Relaxed structures from a DFT study of these cases:
- Mo(CO)6 adsorbed on a full inhibitor layer of iodoethane (bound by EtI + H* → C2H5* + HI; 4.5 per nm²) on amorphous Al2O3 with 7.2 OH per nm²
- the reaction Mo(CO)6 → Mo(CO)5* + CO at a full inhibitor layer of iodoethane (bound by EtI + H* → C2H5* + HI; 4.5 per nm²) on amorphous Al2O3 with 7.2 OH per nm²
- Mo(CO)6 adsorbed on a full inhibitor layer of iodoethane (bound by EtI + H* → C2H5* + HI; 4.5 per nm²), less one molecule per cell, on amorphous Al2O3 with 7.2 OH per nm²
- the reaction Mo(CO)6 → Mo(CO)5* + CO at a full inhibitor layer of iodoethane (bound by EtI + H* → C2H5* + HI; 4.5 per nm²), less one molecule per cell, on amorphous Al2O3 with 7.2 OH per nm²

They can include metastable forms and reference structures, such as a clean host or a free molecule. Learned potentials proposed many of the starting structures, and made any amorphous part.

A slab (Al36C14H30MoO67), relaxed in r2SCAN+rVV10 with the first 52 atoms held:
148
Lattice="10.3634 0 0 -0.0736 10.699 0 0 0 30" pbc="T T F"
H 0.559 4.656 6
H 9.607 0.713 6.199
H 5.632 10.403 6.731
O 0.467 5.129 6.829
O 9.748 10.666 6.761
H 9.216 6.821 7.071
O 5.081 10.394 7.52
H 5.85 3.325 7.611
H 1.074 0.032 7.696
O 8.667 6.339 7.703
O 9.895 2.857 7.856
O 7.309 9.059 7.923
O 7.394 1.112 8.008
O 5.21 2.731 8.013
O 2.407 3.369 8.13
Al 9.449 4.684 8.081
Al 1.776 5.05 8.104
O 2.843 6.349 8.106
Al 8.641 10.293 8.097
O 1.708 0.529 8.281
Al 1.059 2.227 8.485
Al 5.694 1.061 8.626
O 7.882 4.029 8.639
O 9.609 8.793 8.656
Al 8.473 2.212 8.85
Al 5.698 9.097 8.78
Al 8.071 7.672 8.858
O 3.776 9.044 9.201
Al 3.864 3.176 9.336
O 0.419 4.942 9.326
O 9.387 0.712 9.424
Al 3.141 7.388 9.432
O 4.031 1.361 9.509
O 6.329 7.542 9.528
Al 2.936 10.63 9.5
O 5.972 10.427 9.972
Al 6.879 4.149 10.114
O 0.801 2.328 10.245
O 5.134 4.168 10.174
Al 10.305 8.272 10.16
O 1.593 7.613 10.329
O 9.011 7.104 10.36
O 7.605 2.534 10.503
O 2.728 4.054 10.619
Al 0.226 0.58 10.739
O 4.096 6.629 10.674
Al 0.954 4.024 10.781
O 1.936 10.629 10.955
O 7.274 5.504 11.122
Al 5.875 6.843 11.183
O 9.971 9.604 11.252
Al 4.009 4.947 11.604
Al 5.892 10.118 11.64
Al 8.889 5.933 11.699
O 10.057 4.556 11.954
Al 8.012 1.82 12.089
Al 1.991 7.264 12.087
O 9.739 1.331 12.202
O 6.38 8.446 12.192
O 4.391 10.522 12.495
O 6.89 0.551 12.577
O 2.481 5.65 12.582
O 5.242 5.964 12.614
O 4.518 3.558 12.749
O 0.272 7.432 12.674
Al 2.552 10.395 12.697
Al 10.092 9.132 12.9
O 2.722 8.536 13.071
O 7.62 3.127 13.174
O 2.306 1.43 13.302
O 8.619 5.937 13.517
O 0.868 10.237 13.543
Al 0.392 1.222 13.7
Al 3.49 2.587 13.809
Al 6.002 3.328 13.77
Al 9.699 4.372 13.814
Al 7.067 8.509 13.873
Al 5.34 0.237 14.035
O 8.82 8.609 13.975
O 0.323 2.929 14.311
Al 2.282 5.362 14.341
Al 5.132 6.147 14.314
O 5.064 1.911 14.493
O 0.556 5.529 14.537
Al 9.969 7.053 14.46
H 1.257 3.253 14.65
O 2.649 3.739 14.785
O 6.507 7.134 14.794
O 6.6 9.987 14.783
O 9.37 0.956 14.901
O 6.034 4.71 14.907
O 3.512 6.594 14.857
Al 2.829 8.333 14.943
O 3.828 10.026 14.887
Al 7.629 5.607 15.062
O 0.974 8.068 15.208
O 8.65 4.126 15.337
Al 8.042 10.657 15.654
H 3.691 10.244 15.823
Al 9.125 2.505 15.875
O 8.852 6.712 15.952
H 0.823 8.383 16.11
H 1.414 0.642 16.151
O 7.597 1.536 16.413
O 2.963 8.527 16.717
H 8.436 8.615 16.658
H 5.043 8.426 16.803
H 2.357 1.936 16.928
O 8.554 9.549 16.856
C 1.688 1.089 17.113
O 2.088 5.388 17.065
O 10.174 2.638 17.236
H 9.747 5.338 17.224
H 5.744 1.297 17.269
H 6.234 3.716 17.295
C 9.331 6.348 17.267
C 4.146 8.229 17.418
H 10.131 7.045 17.539
C 6.74 1.645 17.564
H 2.22 0.319 17.679
H 4.181 7.153 17.659
C 0.446 1.546 17.863
H 10.125 0.693 17.978
H 7.364 5.787 17.963
C 6.679 3.07 18.055
C 2.167 5.168 18.181
H 7.123 0.975 18.34
H 7.681 3.428 18.301
C 8.192 6.441 18.257
H 7.813 7.461 18.338
H 4.291 10.11 18.472
C 4.246 9.041 18.695
H 0.735 1.849 18.878
H 6.07 3.126 18.959
H 8.517 6.114 19.246
H 5.144 8.774 19.257
H 3.371 8.873 19.327
O 3.524 1.955 19.757
C 3.069 2.991 19.915
C 0.372 4.143 20.238
Mo 2.299 4.875 20.203
C 4.215 5.611 20.181
O 5.288 6.003 20.17
O 9.661 3.762 20.279
C 1.54 6.768 20.454
O 1.106 7.815 20.585
C 2.419 4.639 22.241
O 2.484 4.526 23.375

A slab (Al36C14H30MoO67), relaxed in r2SCAN+rVV10 with the first 52 atoms held:
148
Lattice="10.3634 0 0 -0.0736 10.699 0 0 0 30" pbc="T T F"
H 0.559 4.656 6
H 9.607 0.713 6.199
H 5.632 10.403 6.731
O 0.467 5.129 6.829
O 9.748 10.666 6.761
H 9.216 6.821 7.071
O 5.081 10.394 7.52
H 5.85 3.325 7.611
H 1.074 0.032 7.696
O 8.667 6.339 7.703
O 9.895 2.857 7.856
O 7.309 9.059 7.923
O 7.394 1.112 8.008
O 5.21 2.731 8.013
O 2.407 3.369 8.13
Al 9.449 4.684 8.081
Al 1.776 5.05 8.104
O 2.843 6.349 8.106
Al 8.641 10.293 8.097
O 1.708 0.529 8.281
Al 1.059 2.227 8.485
Al 5.694 1.061 8.626
O 7.882 4.029 8.639
O 9.609 8.793 8.656
Al 8.473 2.212 8.85
Al 5.698 9.097 8.78
Al 8.071 7.672 8.858
O 3.776 9.044 9.201
Al 3.864 3.176 9.336
O 0.419 4.942 9.326
O 9.387 0.712 9.424
Al 3.141 7.388 9.432
O 4.031 1.361 9.509
O 6.329 7.542 9.528
Al 2.936 10.63 9.5
O 5.972 10.427 9.972
Al 6.879 4.149 10.114
O 0.801 2.328 10.245
O 5.134 4.168 10.174
Al 10.305 8.272 10.16
O 1.593 7.613 10.329
O 9.011 7.104 10.36
O 7.605 2.534 10.503
O 2.728 4.054 10.619
Al 0.226 0.58 10.739
O 4.096 6.629 10.674
Al 0.954 4.024 10.781
O 1.936 10.629 10.955
O 7.274 5.504 11.122
Al 5.875 6.843 11.183
O 9.971 9.604 11.252
Al 4.009 4.947 11.604
Al 5.887 10.122 11.642
Al 8.893 5.933 11.704
O 10.057 4.546 11.962
Al 8.013 1.819 12.09
Al 1.985 7.265 12.08
O 9.743 1.331 12.21
O 6.373 8.448 12.197
O 4.381 10.528 12.495
O 6.889 0.555 12.569
O 2.467 5.644 12.556
O 5.234 5.968 12.621
O 0.261 7.415 12.658
Al 2.544 10.39 12.696
O 4.51 3.562 12.753
Al 10.085 9.118 12.895
O 2.726 8.528 13.065
O 7.625 3.131 13.176
O 2.29 1.422 13.313
O 8.613 5.923 13.522
O 0.861 10.218 13.551
Al 0.378 1.201 13.718
Al 3.486 2.577 13.804
Al 6.001 3.324 13.772
Al 9.679 4.355 13.82
Al 7.06 8.508 13.882
Al 5.317 0.226 14.046
O 8.817 8.592 13.968
Al 2.269 5.346 14.297
Al 5.122 6.139 14.325
O 0.307 2.909 14.362
O 5.059 1.909 14.481
O 0.553 5.52 14.547
Al 9.959 7.048 14.461
H 1.262 3.241 14.65
O 2.626 3.73 14.772
O 6.495 7.131 14.801
O 6.595 9.995 14.779
O 9.352 0.932 14.91
O 6.029 4.702 14.914
O 3.48 6.556 14.856
Al 2.852 8.325 14.938
O 3.831 10.02 14.894
Al 7.622 5.597 15.075
O 0.979 8.044 15.217
O 8.65 4.117 15.352
Al 8.005 10.674 15.686
Al 9.162 2.493 15.89
O 8.836 6.718 15.943
H 0.704 8.688 15.885
H 3.842 10.085 15.868
O 7.631 1.567 16.463
O 3.191 8.556 16.664
H 8.247 8.586 16.664
H 1.056 4.085 16.827
H 2.388 1.963 16.918
O 8.463 9.504 16.854
H 4.961 1.227 16.974
H 10.068 5.575 17.153
C 9.362 6.4 17.248
O 0.871 10.293 17.181
O 10.143 2.52 17.302
H 4.774 6.499 17.445
H 2.297 6.839 17.408
C 0.877 3.341 17.617
H 9.9 7.282 17.61
C 6.907 1.797 17.686
H 6.643 2.859 17.715
C 2.972 7.659 17.713
H 5.839 10.578 17.663
C 5.664 0.94 17.758
C 2.155 2.545 17.814
H 7.69 5.163 17.814
H 2.993 3.22 18.007
C 8.228 6.045 18.181
C 4.276 7.075 18.231
H 7.522 6.873 18.283
C 0.515 10.208 18.263
H 7.582 1.591 18.523
H 0.657 3.902 18.537
H 4.948 7.878 18.545
H 2.466 8.187 18.537
H 5.171 1.076 18.723
H 2.062 1.854 18.655
H 4.099 6.414 19.084
H 8.614 5.792 19.17
O 7.314 9.408 19.719
C 8.42 9.65 19.867
C 10.029 1.374 20.329
O 0.587 6.918 20.291
C 0.4 8.047 20.265
Mo 0.036 10.061 20.261
O 9.758 2.478 20.429
C 2.01 10.444 20.654
O 3.114 10.659 20.86
C 10.004 9.958 22.267
O 9.794 9.903 23.388

A slab (Al36C8H30O61), relaxed in r2SCAN+rVV10 with the first 52 atoms held:
135
Lattice="10.3634 0 0 -0.0736 10.699 0 0 0 27.5" pbc="T T F"
H 0.559 4.656 6
H 9.607 0.713 6.199
H 5.632 10.403 6.731
O 0.467 5.129 6.829
O 9.748 10.666 6.761
H 9.216 6.821 7.071
O 5.081 10.394 7.52
H 5.85 3.325 7.611
H 1.074 0.032 7.696
O 8.667 6.339 7.703
O 9.895 2.857 7.856
O 7.309 9.059 7.923
O 7.394 1.112 8.008
O 5.21 2.731 8.013
O 2.407 3.369 8.13
Al 9.449 4.684 8.081
Al 1.776 5.05 8.104
O 2.843 6.349 8.106
Al 8.641 10.293 8.097
O 1.708 0.529 8.281
Al 1.059 2.227 8.485
Al 5.694 1.061 8.626
O 7.882 4.029 8.639
O 9.609 8.793 8.656
Al 8.473 2.212 8.85
Al 5.698 9.097 8.78
Al 8.071 7.672 8.858
O 3.776 9.044 9.201
Al 3.864 3.176 9.336
O 0.419 4.942 9.326
O 9.387 0.712 9.424
Al 3.141 7.388 9.432
O 4.031 1.361 9.509
O 6.329 7.542 9.528
Al 2.936 10.63 9.5
O 5.972 10.427 9.972
Al 6.879 4.149 10.114
O 0.801 2.328 10.245
O 5.134 4.168 10.174
Al 10.305 8.272 10.16
O 1.593 7.613 10.329
O 9.011 7.104 10.36
O 7.605 2.534 10.503
O 2.728 4.054 10.619
Al 0.226 0.58 10.739
O 4.096 6.629 10.674
Al 0.954 4.024 10.781
O 1.936 10.629 10.955
O 7.274 5.504 11.122
Al 5.875 6.843 11.183
O 9.971 9.604 11.252
Al 4.009 4.947 11.604
Al 5.885 10.118 11.642
Al 8.893 5.936 11.7
O 10.059 4.551 11.957
Al 8.006 1.817 12.09
Al 1.988 7.264 12.081
O 9.739 1.332 12.206
O 6.375 8.449 12.202
O 4.386 10.533 12.497
O 6.887 0.546 12.58
O 2.476 5.646 12.568
O 5.234 5.971 12.622
O 0.265 7.415 12.653
Al 2.552 10.396 12.692
O 4.499 3.567 12.765
Al 10.095 9.118 12.896
O 2.722 8.533 13.065
O 7.603 3.129 13.16
O 2.299 1.428 13.314
O 8.617 5.931 13.514
O 0.87 10.226 13.542
Al 0.387 1.209 13.706
Al 3.486 2.581 13.827
Al 5.995 3.331 13.774
Al 9.693 4.37 13.811
Al 7.069 8.517 13.888
Al 5.349 0.233 14.042
O 8.823 8.586 13.964
O 0.316 2.922 14.338
Al 2.276 5.352 14.311
Al 5.124 6.152 14.325
O 5.063 1.91 14.493
O 0.559 5.529 14.543
Al 9.952 7.048 14.454
H 1.265 3.253 14.656
O 2.625 3.735 14.801
O 6.503 7.136 14.802
O 6.625 10.001 14.803
O 9.381 0.941 14.908
O 6.024 4.711 14.915
O 3.483 6.577 14.871
Al 2.835 8.342 14.937
O 3.871 9.999 14.89
Al 7.625 5.6 15.065
O 0.957 8.059 15.202
O 8.644 4.118 15.314
Al 8.041 10.688 15.703
Al 9.18 2.511 15.858
H 0.679 8.647 15.918
H 3.866 10.062 15.865
O 8.853 6.693 15.953
H 1.756 1.08 16.111
O 7.624 1.603 16.403
O 3.073 8.622 16.676
H 8.411 8.62 16.703
O 8.625 9.547 16.845
H 10.093 5.42 17.034
H 5.152 0.677 17.087
C 1.563 1.021 17.189
H 6.256 2.882 17.238
C 9.427 6.268 17.212
O 10.105 2.647 17.284
H 0.848 0.214 17.365
H 4.796 6.664 17.393
H 2.312 6.832 17.39
C 6.808 1.98 17.522
H 1.729 3.147 17.467
H 10.009 7.108 17.604
H 2.508 0.753 17.669
C 1.031 2.339 17.733
C 2.924 7.69 17.713
H 7.755 5.035 17.784
C 5.854 0.872 17.9
H 6.322 10.652 18.133
C 8.321 5.891 18.168
C 4.275 7.189 18.198
H 7.637 6.726 18.334
H 7.474 2.223 18.355
H 4.897 8.031 18.51
H 2.388 8.161 18.549
H 5.271 1.16 18.777
H 1.01 2.282 18.83
H 4.164 6.503 19.042
H 8.74 5.586 19.128

A slab (Al36C8H30O61), relaxed in r2SCAN+rVV10 with the first 52 atoms held:
135
Lattice="10.3634 0 0 -0.0736 10.699 0 0 0 27.5" pbc="T T F"
H 0.559 4.656 6
H 9.607 0.713 6.199
H 5.632 10.403 6.731
O 0.467 5.129 6.829
O 9.748 10.666 6.761
H 9.216 6.821 7.071
O 5.081 10.394 7.52
H 5.85 3.325 7.611
H 1.074 0.032 7.696
O 8.667 6.339 7.703
O 9.895 2.857 7.856
O 7.309 9.059 7.923
O 7.394 1.112 8.008
O 5.21 2.731 8.013
O 2.407 3.369 8.13
Al 9.449 4.684 8.081
Al 1.776 5.05 8.104
O 2.843 6.349 8.106
Al 8.641 10.293 8.097
O 1.708 0.529 8.281
Al 1.059 2.227 8.485
Al 5.694 1.061 8.626
O 7.882 4.029 8.639
O 9.609 8.793 8.656
Al 8.473 2.212 8.85
Al 5.698 9.097 8.78
Al 8.071 7.672 8.858
O 3.776 9.044 9.201
Al 3.864 3.176 9.336
O 0.419 4.942 9.326
O 9.387 0.712 9.424
Al 3.141 7.388 9.432
O 4.031 1.361 9.509
O 6.329 7.542 9.528
Al 2.936 10.63 9.5
O 5.972 10.427 9.972
Al 6.879 4.149 10.114
O 0.801 2.328 10.245
O 5.134 4.168 10.174
Al 10.305 8.272 10.16
O 1.593 7.613 10.329
O 9.011 7.104 10.36
O 7.605 2.534 10.503
O 2.728 4.054 10.619
Al 0.226 0.58 10.739
O 4.096 6.629 10.674
Al 0.954 4.024 10.781
O 1.936 10.629 10.955
O 7.274 5.504 11.122
Al 5.875 6.843 11.183
O 9.971 9.604 11.252
Al 4.009 4.947 11.604
Al 5.887 10.121 11.642
Al 8.893 5.935 11.7
O 10.058 4.551 11.957
Al 8.012 1.819 12.091
Al 1.986 7.264 12.08
O 9.742 1.332 12.205
O 6.373 8.449 12.198
O 4.386 10.532 12.497
O 6.887 0.554 12.577
O 2.473 5.646 12.566
O 5.233 5.969 12.622
O 0.262 7.412 12.653
Al 2.551 10.395 12.694
O 4.507 3.562 12.76
Al 10.092 9.118 12.895
O 2.72 8.531 13.066
O 7.621 3.132 13.173
O 2.298 1.425 13.317
O 8.613 5.924 13.517
O 0.868 10.222 13.543
Al 0.387 1.206 13.708
Al 3.486 2.582 13.824
Al 6 3.326 13.772
Al 9.683 4.364 13.814
Al 7.062 8.512 13.884
Al 5.34 0.231 14.045
O 8.816 8.582 13.955
O 0.307 2.92 14.332
Al 2.27 5.349 14.309
Al 5.117 6.147 14.325
Al 9.95 7.046 14.45
O 5.064 1.91 14.494
O 0.553 5.526 14.547
H 1.247 3.246 14.664
O 2.628 3.736 14.792
O 6.495 7.132 14.8
O 6.616 9.996 14.794
O 9.372 0.937 14.898
O 6.025 4.706 14.913
O 3.477 6.575 14.872
Al 2.829 8.341 14.938
O 3.854 10.008 14.889
Al 7.62 5.598 15.066
O 0.95 8.059 15.202
O 8.651 4.124 15.346
Al 8.036 10.681 15.694
Al 9.177 2.498 15.858
O 8.84 6.709 15.942
H 0.667 8.656 15.909
H 3.837 10.085 15.862
O 7.609 1.594 16.388
O 3.067 8.625 16.675
H 8.387 8.605 16.66
O 8.602 9.527 16.831
H 6.059 2.737 17.099
H 10.013 5.462 17.106
O 10.222 2.434 17.192
C 9.377 6.341 17.228
H 5.364 0.338 17.265
H 1.708 4.393 17.393
H 4.699 6.592 17.434
H 2.231 6.869 17.392
C 6.753 1.977 17.472
H 9.989 7.173 17.584
C 2.871 7.706 17.716
H 2.407 2.842 17.842
H 7.632 5.222 17.841
C 6.006 0.787 18.026
C 1.714 3.62 18.166
C 8.236 6.072 18.182
C 4.193 7.155 18.222
H 7.379 2.429 18.25
H 7.588 6.947 18.273
H 6.702 0.025 18.38
C 0.324 3.036 18.356
H 4.847 7.974 18.53
H 2.342 8.204 18.541
H 10.002 3.828 18.698
H 5.368 1.094 18.857
H 2.084 4.059 19.096
H 4.042 6.488 19.075
H 0.353 2.287 19.159
H 8.614 5.821 19.174

A slab (Al36C14H30MoO67), relaxed in r2SCAN+rVV10 with the first 52 atoms held:
148
Lattice="10.3634 0 0 -0.0736 10.699 0 0 0 30" pbc="T T F"
H 0.559 4.656 6
H 9.607 0.713 6.199
H 5.632 10.403 6.731
O 0.467 5.129 6.829
O 9.748 10.666 6.761
H 9.216 6.821 7.071
O 5.081 10.394 7.52
H 5.85 3.325 7.611
H 1.074 0.032 7.696
O 8.667 6.339 7.703
O 9.895 2.857 7.856
O 7.309 9.059 7.923
O 7.394 1.112 8.008
O 5.21 2.731 8.013
O 2.407 3.369 8.13
Al 9.449 4.684 8.081
Al 1.776 5.05 8.104
O 2.843 6.349 8.106
Al 8.641 10.293 8.097
O 1.708 0.529 8.281
Al 1.059 2.227 8.485
Al 5.694 1.061 8.626
O 7.882 4.029 8.639
O 9.609 8.793 8.656
Al 8.473 2.212 8.85
Al 5.698 9.097 8.78
Al 8.071 7.672 8.858
O 3.776 9.044 9.201
Al 3.864 3.176 9.336
O 0.419 4.942 9.326
O 9.387 0.712 9.424
Al 3.141 7.388 9.432
O 4.031 1.361 9.509
O 6.329 7.542 9.528
Al 2.936 10.63 9.5
O 5.972 10.427 9.972
Al 6.879 4.149 10.114
O 0.801 2.328 10.245
O 5.134 4.168 10.174
Al 10.305 8.272 10.16
O 1.593 7.613 10.329
O 9.011 7.104 10.36
O 7.605 2.534 10.503
O 2.728 4.054 10.619
Al 0.226 0.58 10.739
O 4.096 6.629 10.674
Al 0.954 4.024 10.781
O 1.936 10.629 10.955
O 7.274 5.504 11.122
Al 5.875 6.843 11.183
O 9.971 9.604 11.252
Al 4.009 4.947 11.604
Al 5.883 10.114 11.64
Al 8.895 5.936 11.7
O 10.059 4.548 11.957
Al 8.009 1.815 12.092
Al 1.985 7.265 12.078
O 9.736 1.321 12.223
O 6.387 8.456 12.212
O 4.389 10.543 12.491
O 6.884 0.542 12.59
O 2.472 5.647 12.561
O 5.234 5.97 12.617
O 0.262 7.414 12.646
Al 2.555 10.397 12.681
O 4.504 3.562 12.757
Al 10.1 9.118 12.897
O 2.724 8.537 13.052
O 7.619 3.125 13.17
O 2.302 1.416 13.317
O 8.617 5.935 13.507
O 0.871 10.225 13.546
Al 0.385 1.207 13.73
Al 3.493 2.568 13.821
Al 6 3.332 13.761
Al 9.692 4.371 13.814
Al 7.089 8.529 13.902
Al 5.396 0.229 14.03
O 8.843 8.598 13.988
Al 2.276 5.345 14.304
Al 5.124 6.154 14.319
O 0.308 2.922 14.35
O 5.076 1.903 14.476
O 0.56 5.529 14.544
Al 9.965 7.052 14.458
H 1.271 3.248 14.662
O 2.62 3.725 14.774
O 6.494 7.147 14.794
O 6.685 10.017 14.836
O 6.032 4.715 14.896
O 3.485 6.562 14.861
Al 2.862 8.32 14.921
O 4.007 9.894 14.878
O 9.412 0.936 14.992
Al 7.621 5.618 15.053
O 0.978 8.051 15.19
O 8.656 4.148 15.332
Al 8.097 0.054 15.783
H 0.734 8.723 15.847
Al 9.183 2.545 15.895
O 8.83 6.738 15.922
H 4.051 9.921 15.854
O 7.569 1.68 16.364
C 1.528 0.064 16.539
O 2.232 0.944 16.453
H 5.983 2.947 16.697
O 3.101 8.608 16.657
H 8.399 8.746 16.903
H 5.058 0.69 16.975
H 9.939 5.44 17.092
O 8.529 9.684 17.088
H 1.508 4.583 17.177
C 9.303 6.315 17.216
C 6.56 2.206 17.253
O 10.143 2.498 17.296
H 2.304 6.846 17.397
H 9.909 7.125 17.624
H 7.528 5.176 17.68
C 2.54 7.873 17.717
C 5.658 1.119 17.779
H 2.371 3.176 17.785
C 1.611 3.917 18.037
H 1.585 8.334 18.019
H 7.075 2.712 18.07
C 8.109 6.012 18.091
H 7.45 6.88 18.18
H 6.23 0.323 18.26
C 0.29 3.247 18.367
H 4.965 1.53 18.515
H 4.417 7.351 18.625
H 9.925 3.998 18.699
H 1.959 4.506 18.889
C 3.481 7.841 18.9
H 8.416 5.716 19.094
H 0.438 2.58 19.223
H 3.712 8.856 19.227
C 0.623 10.621 19.332
Mo 9.079 9.898 19.45
O 1.776 0.285 19.479
C 8.454 1.104 19.685
H 3.039 7.3 19.739
C 9.933 8.088 19.787
C 7.248 9.113 19.921
O 8.125 2.136 20.066
O 0.084 7.14 20.188
O 6.28 8.662 20.335
C 9.342 10.059 21.369
O 9.497 10.156 22.507

A slab (Al36C13H30MoO66), relaxed in r2SCAN+rVV10 with the first 52 atoms held:
146
Lattice="10.3634 0 0 -0.0736 10.699 0 0 0 30" pbc="T T F"
H 0.559 4.656 6
H 9.607 0.713 6.199
H 5.632 10.403 6.731
O 0.467 5.129 6.829
O 9.748 10.666 6.761
H 9.216 6.821 7.071
O 5.081 10.394 7.52
H 5.85 3.325 7.611
H 1.074 0.032 7.696
O 8.667 6.339 7.703
O 9.895 2.857 7.856
O 7.309 9.059 7.923
O 7.394 1.112 8.008
O 5.21 2.731 8.013
O 2.407 3.369 8.13
Al 9.449 4.684 8.081
Al 1.776 5.05 8.104
O 2.843 6.349 8.106
Al 8.641 10.293 8.097
O 1.708 0.529 8.281
Al 1.059 2.227 8.485
Al 5.694 1.061 8.626
O 7.882 4.029 8.639
O 9.609 8.793 8.656
Al 8.473 2.212 8.85
Al 5.698 9.097 8.78
Al 8.071 7.672 8.858
O 3.776 9.044 9.201
Al 3.864 3.176 9.336
O 0.419 4.942 9.326
O 9.387 0.712 9.424
Al 3.141 7.388 9.432
O 4.031 1.361 9.509
O 6.329 7.542 9.528
Al 2.936 10.63 9.5
O 5.972 10.427 9.972
Al 6.879 4.149 10.114
O 0.801 2.328 10.245
O 5.134 4.168 10.174
Al 10.305 8.272 10.16
O 1.593 7.613 10.329
O 9.011 7.104 10.36
O 7.605 2.534 10.503
O 2.728 4.054 10.619
Al 0.226 0.58 10.739
O 4.096 6.629 10.674
Al 0.954 4.024 10.781
O 1.936 10.629 10.955
O 7.274 5.504 11.122
Al 5.875 6.843 11.183
O 9.971 9.604 11.252
Al 4.009 4.947 11.604
Al 5.892 10.121 11.643
Al 8.886 5.932 11.694
O 10.06 4.557 11.953
Al 8.017 1.813 12.087
Al 1.996 7.276 12.087
O 9.746 1.322 12.225
O 6.385 8.454 12.202
O 4.396 10.537 12.502
O 6.909 0.533 12.584
O 2.469 5.65 12.559
O 5.238 5.963 12.61
O 4.503 3.559 12.749
O 0.289 7.447 12.694
Al 2.556 10.392 12.7
Al 10.09 9.139 12.902
O 7.607 3.127 13.148
O 2.744 8.534 13.074
O 2.305 1.423 13.312
O 8.627 5.957 13.498
O 0.878 10.224 13.547
Al 0.41 1.211 13.73
Al 3.492 2.576 13.816
Al 5.998 3.334 13.751
Al 9.701 4.384 13.803
Al 7.081 8.535 13.886
O 8.835 8.615 13.998
Al 5.347 0.232 14.054
O 0.315 2.933 14.335
Al 2.274 5.354 14.304
Al 5.124 6.148 14.309
O 5.075 1.915 14.485
Al 9.984 7.067 14.478
O 0.557 5.531 14.552
H 1.274 3.26 14.654
O 2.623 3.733 14.766
O 3.495 6.56 14.846
O 6.491 7.15 14.776
O 6.642 10.019 14.826
O 6.029 4.714 14.887
O 3.875 10.001 14.896
O 9.438 0.95 14.984
Al 7.617 5.619 15.025
Al 2.871 8.321 14.951
O 8.639 4.143 15.287
O 1.017 8.049 15.256
Al 8.111 0.045 15.717
Al 9.226 2.57 15.88
O 8.818 6.727 15.933
H 3.832 10.077 15.869
H 0.912 8.274 16.194
O 7.657 1.654 16.42
H 6.014 2.851 16.748
O 3.157 8.501 16.707
H 8.462 8.634 16.662
O 1.886 0.592 16.779
O 8.569 9.565 16.903
H 4.875 7.361 16.954
H 5.318 0.49 17.144
H 9.764 5.311 17.121
O 10.204 2.741 17.24
H 1.546 4.891 17.232
C 9.164 6.212 17.241
C 6.652 2.17 17.315
H 2.47 3.391 17.329
C 1.073 0.133 17.448
H 7.28 5.169 17.522
C 3.973 7.674 17.508
H 9.753 6.971 17.746
H 3.436 6.754 17.774
C 5.845 1.053 17.919
C 1.794 4.045 17.88
C 7.894 5.936 18.014
H 7.167 2.738 18.093
H 7.291 6.841 18.126
C 0.547 3.295 18.307
H 6.484 0.363 18.473
H 5.072 9.232 18.515
H 5.094 1.449 18.605
Mo 10.012 9.923 18.702
H 2.309 4.438 18.759
C 0.784 8.252 18.807
C 4.418 8.395 18.764
H 10.256 3.959 18.89
H 0.845 2.489 18.993
H 8.127 5.555 19.01
O 1.414 7.342 19.132
C 9.082 0.92 19.265
H 3.563 8.783 19.317
H 4.97 7.718 19.422
O 8.603 1.807 19.811
C 8.712 8.914 19.912
C 0.789 10.398 20.216
O 8.013 8.327 20.605
O 1.473 10.694 21.096
